Relaxed structures from a DFT study of Mo on Co's site at the prismatic ⟨a⟩ edge dislocation in Co (P63/mmc)

They can include metastable forms and reference structures, such as a clean host or a free molecule. Learned potentials proposed many of the starting structures, and made any amorphous part.

The defect in the dipole's cell (Co647Mo, net moment 1068.9 μB), relaxed in RPBE with the first 420 atoms held:
648
Lattice="34.2018 0 0 1.196 26.1624 0 0 0 8.156" pbc="T T T"
Co 17.907 1.325 0.001
Co 15.282 1.448 0.001
Co 33.582 1.363 0.001
Co 2.027 1.491 0.001
Co 4.681 1.609 0.001
Co 12.645 1.569 0.001
Co 7.336 1.68 0.001
Co 10.004 1.654 0.001
Co 21.863 3.33 0.001
Co 19.279 3.416 0.001
Co 32.184 3.433 0.001
Co 0.604 3.548 0.001
Co 16.681 3.523 0.001
Co 14.055 3.643 0.001
Co 3.256 3.677 0.001
Co 5.948 3.788 0.001
Co 8.689 3.794 0.001
Co 11.393 3.764 0.001
Co 20.625 5.539 0.001
Co 23.17 5.476 0.001
Co 25.712 5.454 0
Co 28.258 5.478 0
Co 30.814 5.542 0
Co 18.069 5.632 0.001
Co 33.387 5.639 0
Co 15.489 5.74 0.001
Co 1.791 5.756 0
Co 4.462 5.893 0
Co 12.86 5.859 0.001
Co 7.307 5.96 0.001
Co 10.089 5.976 0.001
Co 24.451 7.643 0
Co 26.961 7.641 0
Co 21.945 7.691 0.001
Co 29.471 7.686 0
Co 19.448 7.778 0.001
Co 31.973 7.774 0
Co 16.964 7.889 0.001
Co 34.456 7.896 0.001
Co 14.511 8.026 0.001
Co 2.693 8.055 0.001
Co 12.108 8.194 0.001
Co 5.075 8.252 0.001
Co 7.418 8.374 0.002
Co 9.756 8.363 0.001
Co 25.699 9.824 0
Co 28.177 9.848 0
Co 20.755 9.941 0.001
Co 23.222 9.857 0
Co 30.647 9.928 0
Co 33.101 10.05 0.001
Co 18.301 10.056 0.001
Co 1.332 10.203 0.001
Co 15.864 10.191 0.001
Co 13.442 10.341 0.001
Co 3.75 10.373 0.001
Co 6.172 10.517 0.001
Co 11.025 10.488 0.001
Co 8.597 10.565 0.001
Co 19.579 12.227 0.001
Co 17.148 12.363 0.001
Co 34.24 12.359 0.001
Co 2.466 12.515 0.001
Co 14.72 12.501 0.001
Co 4.905 12.645 0.001
Co 12.286 12.629 0.001
Co 7.365 12.718 0.001
Co 9.833 12.71 0.001
Co 18.404 14.535 0.001
Co 1.202 14.665 0.001
Co 15.973 14.668 0.001
Co 3.648 14.791 0.001
Co 13.531 14.785 0.001
Co 6.114 14.875 0.001
Co 8.594 14.902 0.001
Co 11.071 14.87 0.001
Co 17.246 16.829 0.001
Co 2.369 16.935 0.001
Co 14.794 16.94 0.001
Co 4.845 17.024 0.001
Co 12.322 17.026 0.001
Co 7.337 17.072 0.001
Co 9.833 17.072 0.001
Co 16.109 19.079 0.001
Co 3.535 19.158 0.001
Co 6.054 19.223 0.001
Co 8.577 19.248 0.001
Co 11.097 19.229 0.001
Co 13.61 19.169 0.001
Co 4.732 21.344 0.001
Co 14.95 21.284 0.001
Co 7.291 21.399 0.001
Co 9.845 21.406 0.001
Co 12.396 21.365 0.001
Co 3.377 23.429 0.001
Co 16.319 23.366 0.001
Co 5.975 23.517 0.001
Co 11.141 23.542 0.001
Co 13.726 23.47 0.001
Co 8.561 23.56 0.001
Co 17.711 25.425 0.001
Co 1.986 25.481 0.001
Co 15.089 25.548 0.001
Co 4.62 25.599 0.001
Co 12.473 25.646 0.001
Co 7.243 25.683 0.001
Co 9.857 25.705 0.001
Co 16.566 0.744 2.04
Co 0.731 0.806 2.04
Co 3.376 0.924 2.04
Co 13.939 0.867 2.04
Co 6.025 1.021 2.04
Co 8.662 1.047 2.04
Co 11.309 0.97 2.04
Co 20.552 2.698 2.04
Co 30.901 2.732 2.04
Co 17.96 2.802 2.04
Co 33.513 2.845 2.04
Co 15.352 2.922 2.04
Co 1.942 2.969 2.04
Co 12.724 3.042 2.04
Co 4.597 3.087 2.04
Co 10.064 3.137 2.04
Co 7.308 3.195 2.04
Co 21.884 4.802 2.04
Co 24.435 4.759 2.039
Co 26.988 4.764 2.04
Co 29.547 4.817 2.04
Co 19.329 4.884 2.04
Co 32.116 4.905 2.04
Co 0.498 5.011 2.04
Co 16.766 4.986 2.04
Co 3.113 5.12 2.04
Co 14.178 5.092 2.04
Co 5.794 5.2 2.04
Co 8.76 5.176 2.04
Co 11.54 5.184 2.04
Co 23.183 6.936 2.039
Co 25.704 6.915 2.039
Co 28.227 6.94 2.039
Co 20.671 6.998 2.04
Co 30.746 7.003 2.039
Co 18.172 7.089 2.04
Co 33.251 7.098 2.04
Co 1.523 7.213 2.04
Co 15.695 7.195 2.04
Co 3.937 7.349 2.04
Co 13.263 7.314 2.04
Co 10.896 7.438 2.04
Co 6.281 7.463 2.041
Co 8.582 7.479 2.041
Co 21.96 9.141 2.04
Co 24.448 9.093 2.039
Co 26.944 9.091 2.039
Co 29.437 9.137 2.039
Co 19.489 9.227 2.04
Co 31.914 9.225 2.04
Co 17.037 9.339 2.04
Co 34.367 9.346 2.04
Co 2.593 9.495 2.04
Co 14.605 9.47 2.04
Co 12.192 9.616 2.04
Co 5.001 9.655 2.04
Co 9.791 9.741 2.04
Co 7.399 9.761 2.041
Co 20.752 11.383 2.04
Co 18.31 11.501 2.04
Co 33.081 11.494 2.04
Co 1.31 11.644 2.04
Co 15.879 11.634 2.04
Co 3.734 11.798 2.04
Co 13.454 11.774 2.04
Co 6.161 11.919 2.04
Co 11.028 11.897 2.04
Co 8.596 11.958 2.04
Co 17.136 13.806 2.04
Co 14.705 13.942 2.04
Co 2.472 13.952 2.04
Co 4.911 14.076 2.04
Co 7.362 14.142 2.04
Co 9.819 14.136 2.04
Co 12.267 14.062 2.04
Co 15.982 16.112 2.04
Co 3.635 16.233 2.04
Co 13.528 16.227 2.04
Co 6.105 16.314 2.04
Co 8.584 16.34 2.04
Co 11.061 16.309 2.04
Co 14.834 18.39 2.04
Co 4.811 18.475 2.04
Co 7.321 18.523 2.04
Co 9.83 18.522 2.04
Co 12.336 18.475 2.04
Co 16.21 20.536 2.04
Co 3.465 20.619 2.04
Co 13.654 20.628 2.04
Co 6.022 20.685 2.04
Co 8.568 20.71 2.04
Co 11.11 20.689 2.04
Co 4.695 22.818 2.04
Co 12.416 22.836 2.04
Co 14.999 22.752 2.04
Co 7.276 22.873 2.04
Co 9.846 22.879 2.04
Co 16.37 24.843 2.04
Co 3.33 24.912 2.04
Co 5.953 25.005 2.04
Co 8.555 25.049 2.04
Co 11.148 25.03 2.04
Co 13.756 24.95 2.04
Co 17.907 1.325 4.079
Co 15.282 1.448 4.079
Co 33.582 1.363 4.079
Co 2.027 1.491 4.079
Co 4.681 1.609 4.079
Co 12.645 1.569 4.079
Co 7.336 1.68 4.079
Co 10.004 1.654 4.079
Co 21.863 3.33 4.079
Co 19.279 3.416 4.079
Co 32.184 3.433 4.079
Co 0.604 3.548 4.078
Co 16.681 3.523 4.079
Co 14.055 3.643 4.079
Co 3.256 3.677 4.079
Co 5.948 3.788 4.079
Co 8.689 3.794 4.079
Co 11.393 3.764 4.079
Co 20.625 5.539 4.079
Co 23.17 5.476 4.079
Co 25.712 5.454 4.078
Co 28.258 5.478 4.078
Co 30.814 5.542 4.078
Co 18.069 5.632 4.079
Co 33.387 5.639 4.078
Co 15.489 5.74 4.079
Co 1.791 5.756 4.078
Co 4.462 5.893 4.078
Co 12.86 5.859 4.079
Co 7.307 5.96 4.079
Co 10.089 5.976 4.079
Co 24.451 7.643 4.078
Co 26.961 7.641 4.078
Co 21.945 7.691 4.079
Co 29.471 7.686 4.078
Co 19.448 7.778 4.079
Co 31.973 7.774 4.078
Co 16.964 7.889 4.079
Co 34.456 7.897 4.079
Co 14.511 8.026 4.079
Co 2.693 8.055 4.079
Co 12.108 8.194 4.079
Co 5.075 8.252 4.079
Co 7.418 8.374 4.08
Co 9.756 8.363 4.079
Co 25.699 9.824 4.078
Co 28.177 9.848 4.078
Co 20.755 9.941 4.079
Co 23.222 9.857 4.078
Co 30.647 9.928 4.078
Co 33.101 10.05 4.079
Co 18.301 10.056 4.079
Co 1.332 10.203 4.079
Co 15.864 10.191 4.079
Co 13.442 10.341 4.079
Co 3.75 10.373 4.079
Co 6.172 10.517 4.079
Co 11.025 10.488 4.079
Co 8.597 10.565 4.079
Co 19.579 12.227 4.079
Co 17.148 12.363 4.079
Co 34.24 12.359 4.079
Co 2.466 12.515 4.079
Co 14.72 12.501 4.079
Co 4.905 12.645 4.079
Co 12.286 12.629 4.079
Co 7.365 12.718 4.079
Co 9.833 12.71 4.079
Co 18.404 14.535 4.079
Co 1.202 14.665 4.079
Co 15.973 14.668 4.079
Co 3.648 14.791 4.079
Co 13.531 14.785 4.079
Co 6.114 14.875 4.079
Co 8.594 14.902 4.079
Co 11.071 14.87 4.079
Co 17.246 16.829 4.079
Co 2.369 16.935 4.079
Co 14.794 16.94 4.079
Co 4.845 17.024 4.079
Co 12.322 17.026 4.079
Co 7.337 17.072 4.079
Co 9.833 17.072 4.079
Co 16.109 19.079 4.079
Co 3.535 19.158 4.079
Co 6.054 19.223 4.079
Co 8.577 19.248 4.079
Co 11.097 19.229 4.079
Co 13.61 19.169 4.079
Co 4.732 21.344 4.079
Co 14.95 21.284 4.079
Co 7.291 21.399 4.079
Co 9.845 21.406 4.079
Co 12.396 21.365 4.079
Co 3.377 23.429 4.079
Co 16.319 23.366 4.079
Co 5.975 23.517 4.079
Co 11.141 23.542 4.079
Co 13.726 23.47 4.079
Co 8.561 23.56 4.079
Co 17.711 25.425 4.079
Co 1.986 25.481 4.079
Co 15.089 25.548 4.079
Co 4.62 25.599 4.079
Co 12.473 25.646 4.079
Co 7.243 25.683 4.079
Co 9.857 25.705 4.079
Co 16.566 0.744 6.118
Co 0.731 0.806 6.118
Co 3.376 0.924 6.118
Co 13.939 0.867 6.118
Co 6.025 1.021 6.118
Co 8.662 1.047 6.118
Co 11.309 0.97 6.118
Co 20.552 2.698 6.118
Co 30.901 2.732 6.118
Co 17.96 2.802 6.118
Co 33.513 2.845 6.118
Co 15.352 2.922 6.118
Co 1.942 2.969 6.118
Co 12.724 3.042 6.118
Co 4.597 3.087 6.118
Co 10.064 3.137 6.118
Co 7.308 3.195 6.118
Co 21.884 4.802 6.118
Co 24.435 4.759 6.117
Co 26.988 4.764 6.118
Co 29.547 4.817 6.118
Co 19.329 4.884 6.118
Co 32.116 4.905 6.118
Co 0.498 5.011 6.118
Co 16.766 4.986 6.118
Co 3.113 5.12 6.118
Co 14.178 5.092 6.118
Co 5.794 5.2 6.118
Co 8.76 5.176 6.118
Co 11.54 5.184 6.118
Co 23.183 6.936 6.117
Co 25.704 6.915 6.117
Co 28.227 6.94 6.117
Co 20.671 6.998 6.118
Co 30.746 7.003 6.117
Co 18.172 7.089 6.118
Co 33.251 7.098 6.118
Co 1.523 7.213 6.118
Co 15.695 7.195 6.118
Co 3.937 7.349 6.118
Co 13.263 7.314 6.118
Co 10.896 7.438 6.118
Co 6.281 7.463 6.119
Co 8.582 7.479 6.119
Co 21.96 9.141 6.118
Co 24.448 9.093 6.117
Co 26.944 9.091 6.117
Co 29.437 9.137 6.117
Co 19.489 9.227 6.118
Co 31.914 9.225 6.118
Co 17.037 9.339 6.118
Co 34.367 9.346 6.118
Co 2.593 9.495 6.118
Co 14.605 9.47 6.118
Co 12.192 9.616 6.118
Co 5.001 9.655 6.118
Co 9.791 9.741 6.118
Co 7.399 9.761 6.119
Co 20.752 11.383 6.118
Co 18.31 11.501 6.118
Co 33.081 11.494 6.118
Co 1.31 11.644 6.118
Co 15.879 11.634 6.118
Co 3.734 11.798 6.118
Co 13.454 11.774 6.118
Co 6.161 11.919 6.118
Co 11.028 11.897 6.118
Co 8.596 11.958 6.118
Co 17.136 13.806 6.118
Co 14.705 13.942 6.118
Co 2.472 13.952 6.118
Co 4.911 14.076 6.118
Co 7.362 14.142 6.118
Co 9.819 14.136 6.118
Co 12.267 14.062 6.118
Co 15.982 16.112 6.118
Co 3.635 16.233 6.118
Co 13.528 16.227 6.118
Co 6.105 16.314 6.118
Co 8.584 16.34 6.118
Co 11.061 16.309 6.118
Co 14.834 18.39 6.118
Co 4.811 18.475 6.118
Co 7.321 18.523 6.118
Co 9.83 18.522 6.118
Co 12.336 18.475 6.118
Co 16.21 20.536 6.118
Co 3.465 20.619 6.118
Co 13.654 20.628 6.118
Co 6.022 20.685 6.118
Co 8.568 20.71 6.118
Co 11.11 20.689 6.118
Co 4.695 22.818 6.118
Co 12.416 22.836 6.118
Co 14.999 22.752 6.118
Co 7.276 22.873 6.118
Co 9.846 22.879 6.118
Co 16.37 24.843 6.118
Co 3.33 24.912 6.118
Co 5.953 25.005 6.118
Co 8.555 25.049 6.118
Co 11.148 25.03 6.118
Co 13.756 24.95 6.118
Co 23.134 1.13 0.001
Co 25.722 1.102 0.001
Co 28.314 1.143 0.001
Co 20.518 1.223 0
Co 30.946 1.249 0
Co 24.434 3.283 0
Co 27 3.287 0.001
Co 29.579 3.339 0.001
Co 24.463 12.03 0
Co 26.92 12.02 0
Co 22.016 12.108 0.001
Co 29.372 12.083 0
Co 31.811 12.205 0.001
Co 25.688 14.207 0
Co 28.123 14.24 -0.001
Co 23.256 14.276 0.002
Co 20.83 14.398 0.001
Co 30.551 14.359 0.002
Co 32.974 14.514 0.001
Co 24.498 16.434 0.004
Co 26.89 16.399 0.002
Co 29.288 16.502 0.006
Co 22.094 16.559 0
Co 19.68 16.7 0.001
Co 31.695 16.662 0
Co 34.121 16.812 0.001
Co 23.4 18.733 0.002
Co 30.359 18.807 0.003
Co 21.025 18.857 0.002
Co 32.768 18.947 0.002
Co 18.586 18.971 0.001
Co 1.036 19.063 0.001
Co 22.689 20.989 0.001
Co 31.19 21.042 0.001
Co 20.08 21.077 0.002
Co 17.507 21.182 0.001
Co 33.791 21.151 0.002
Co 2.166 21.258 0.001
Co 26.943 22.872 0.011
Co 21.527 23.14 0
Co 24.166 23.053 0.002
Co 29.698 23.077 0.001
Co 32.347 23.198 0
Co 18.916 23.251 0.001
Co 34.97 23.318 0.001
Co 25.618 25.094 0.001
Co 28.233 25.106 0.002
Co 22.951 25.209 0
Co 30.904 25.237 0
Co 20.327 25.31 0.001
Co 33.55 25.359 0.001
Co 24.422 0.449 2.04
Co 21.799 0.528 2.04
Co 27.027 0.463 2.04
Co 19.185 0.625 2.04
Co 29.658 0.565 2.04
Co 32.292 0.682 2.04
Co 23.14 2.621 2.04
Co 25.717 2.598 2.04
Co 28.299 2.638 2.04
Co 23.211 11.298 2.039
Co 25.687 11.263 2.039
Co 28.168 11.287 2.039
Co 30.635 11.368 2.039
Co 26.918 13.445 2.039
Co 21.998 13.543 2.039
Co 24.449 13.457 2.039
Co 29.38 13.513 2.039
Co 31.819 13.643 2.04
Co 19.565 13.67 2.04
Co 34.246 13.799 2.04
Co 25.689 15.598 2.039
Co 28.119 15.638 2.039
Co 23.262 15.691 2.039
Co 20.845 15.834 2.04
Co 30.54 15.786 2.039
Co 18.421 15.979 2.04
Co 32.956 15.954 2.04
Co 1.185 16.108 2.04
Co 24.552 17.822 2.039
Co 26.884 17.764 2.039
Co 29.216 17.916 2.04
Co 22.188 17.986 2.04
Co 19.776 18.145 2.04
Co 31.599 18.102 2.04
Co 17.318 18.278 2.04
Co 34.035 18.261 2.04
Co 2.311 18.385 2.04
Co 24.077 20.185 2.04
Mo 26.948 20.245 2.042
Co 21.386 20.31 2.04
Co 29.865 20.264 2.04
Co 18.775 20.425 2.04
Co 32.503 20.402 2.04
Co 35.102 20.521 2.04
Co 22.845 22.418 2.04
Co 25.505 22.376 2.04
Co 28.377 22.391 2.041
Co 20.206 22.527 2.04
Co 31.042 22.492 2.04
Co 17.593 22.646 2.04
Co 33.681 22.613 2.04
Co 2.096 22.728 2.04
Co 24.247 24.531 2.04
Co 26.929 24.457 2.04
Co 21.616 24.608 2.04
Co 29.609 24.564 2.04
Co 18.99 24.724 2.04
Co 32.257 24.675 2.04
Co 34.898 24.799 2.04
Co 23.134 1.13 4.079
Co 25.722 1.103 4.079
Co 28.314 1.143 4.079
Co 20.518 1.223 4.08
Co 30.946 1.249 4.08
Co 24.434 3.283 4.079
Co 27 3.287 4.079
Co 29.579 3.339 4.079
Co 24.463 12.03 4.079
Co 26.92 12.02 4.078
Co 22.016 12.108 4.079
Co 29.372 12.083 4.078
Co 31.811 12.205 4.079
Co 25.688 14.207 4.079
Co 28.123 14.239 4.079
Co 23.256 14.276 4.077
Co 20.83 14.398 4.079
Co 30.551 14.359 4.077
Co 32.974 14.514 4.079
Co 24.498 16.434 4.075
Co 26.89 16.398 4.077
Co 29.288 16.502 4.073
Co 22.094 16.559 4.079
Co 19.68 16.7 4.079
Co 31.695 16.662 4.08
Co 34.121 16.812 4.079
Co 23.4 18.733 4.078
Co 25.722 18.68 4.098
Co 28.018 18.687 4.109
Co 30.36 18.807 4.077
Co 21.025 18.856 4.078
Co 32.768 18.946 4.078
Co 18.586 18.971 4.079
Co 1.036 19.063 4.079
Co 28.563 20.945 4.089
Co 22.688 20.989 4.079
Co 25.34 20.964 4.091
Co 31.19 21.042 4.079
Co 20.081 21.077 4.078
Co 17.508 21.182 4.079
Co 33.791 21.151 4.079
Co 2.166 21.258 4.079
Co 26.943 22.872 4.069
Co 21.527 23.14 4.08
Co 24.166 23.053 4.079
Co 29.698 23.078 4.08
Co 32.347 23.198 4.08
Co 18.916 23.251 4.079
Co 34.97 23.318 4.079
Co 25.618 25.094 4.079
Co 28.233 25.106 4.079
Co 22.951 25.209 4.08
Co 30.904 25.238 4.08
Co 20.327 25.31 4.079
Co 33.55 25.359 4.079
Co 24.422 0.444 6.118
Co 21.802 0.523 6.118
Co 27.027 0.458 6.118
Co 19.186 0.625 6.118
Co 29.655 0.56 6.118
Co 32.291 0.681 6.118
Co 23.14 2.619 6.118
Co 25.717 2.596 6.118
Co 28.299 2.636 6.118
Co 23.211 11.298 6.117
Co 25.687 11.263 6.117
Co 28.168 11.287 6.117
Co 30.635 11.368 6.117
Co 26.918 13.444 6.117
Co 21.999 13.542 6.117
Co 24.45 13.458 6.117
Co 29.379 13.513 6.117
Co 31.819 13.642 6.117
Co 19.565 13.669 6.118
Co 34.246 13.799 6.118
Co 25.691 15.602 6.117
Co 28.117 15.643 6.117
Co 23.263 15.686 6.117
Co 20.845 15.833 6.118
Co 30.539 15.781 6.117
Co 18.421 15.979 6.118
Co 32.956 15.954 6.118
Co 1.185 16.107 6.118
Co 24.537 17.802 6.118
Co 26.88 17.792 6.118
Co 29.233 17.889 6.118
Co 22.182 17.986 6.118
Co 19.775 18.145 6.118
Co 31.604 18.101 6.118
Co 17.318 18.278 6.118
Co 34.036 18.261 6.118
Co 2.312 18.385 6.118
Co 24.09 20.168 6.118
Co 26.94 20.235 6.119
Co 29.852 20.244 6.119
Co 21.389 20.31 6.118
Co 18.776 20.425 6.118
Co 32.501 20.401 6.118
Co 35.1 20.521 6.118
Co 22.854 22.407 6.118
Co 25.541 22.357 6.118
Co 28.342 22.364 6.118
Co 20.207 22.526 6.118
Co 31.032 22.48 6.119
Co 17.593 22.646 6.118
Co 33.68 22.612 6.118
Co 2.096 22.728 6.118
Co 26.93 24.447 6.118
Co 24.258 24.515 6.118
Co 29.597 24.547 6.118
Co 21.619 24.605 6.118
Co 18.99 24.723 6.118
Co 32.253 24.671 6.118
Co 34.897 24.798 6.118
Co 25.722 18.681 8.137
Co 28.018 18.687 8.127
Co 28.562 20.946 8.148
Co 25.34 20.964 8.145
